Relaxed structures from a DFT study of gaseous GaMe2(dmae); name: (2-dimethylaminoethoxo)dimethylgallium

They can include metastable forms and fragments. An ion may have rearranged or come apart. Learned potentials proposed many of the starting structures.

The neutral form of GaMe2(dmae) (6 C, 1 Ga, 16 H, 1 N and 1 O atoms, singlet), relaxed in ωB97X-D3(BJ):
25
pbc="F F F"
Ga -0.017 1.273 0.181
C 0.215 1.622 2.112
H -0.571 1.15 2.72
H 1.194 1.268 2.476
H 0.175 2.707 2.307
C 1.192 2.035 -1.189
H 1.027 3.122 -1.264
H 1.003 1.612 -2.189
H 2.256 1.883 -0.943
O -1.781 1.106 -0.395
C -2.153 -0.179 -0.772
C -0.923 -1.025 -1.125
N 0.115 -0.846 -0.083
C 1.433 -1.296 -0.545
C -0.251 -1.527 1.167
H -2.735 -0.689 0.027
H -2.812 -0.162 -1.662
H -1.169 -2.096 -1.247
H -0.493 -0.656 -2.068
H 1.434 -2.382 -0.75
H 2.185 -1.079 0.226
H 1.706 -0.755 -1.46
H 0.515 -1.328 1.928
H -1.209 -1.14 1.537
H -0.335 -2.617 1.01

The cation of GaMe2(dmae) (6 C, 1 Ga, 16 H, 1 N and 1 O atoms, charge +1, doublet), relaxed in ωB97X-D3(BJ):
25
pbc="F F F"
Ga -0.165 1.062 0.415
C 0.624 1.82 2.015
H 0.091 1.43 2.895
H 1.688 1.552 2.086
H 0.529 2.914 2
C 1.041 2.144 -1.232
H 0.566 3.121 -1.091
H 0.757 1.587 -2.13
H 2.053 2.012 -0.833
O -1.737 1.085 -0.434
C -2.116 -0.177 -0.951
C -0.883 -1.06 -1.17
N 0.045 -0.922 -0.009
C 1.413 -1.374 -0.342
C -0.463 -1.658 1.177
H -2.83 -0.661 -0.26
H -2.636 -0.045 -1.913
H -1.152 -2.118 -1.319
H -0.335 -0.717 -2.06
H 1.413 -2.447 -0.59
H 2.074 -1.207 0.52
H 1.793 -0.811 -1.205
H 0.213 -1.491 2.027
H -1.468 -1.3 1.442
H -0.513 -2.737 0.962
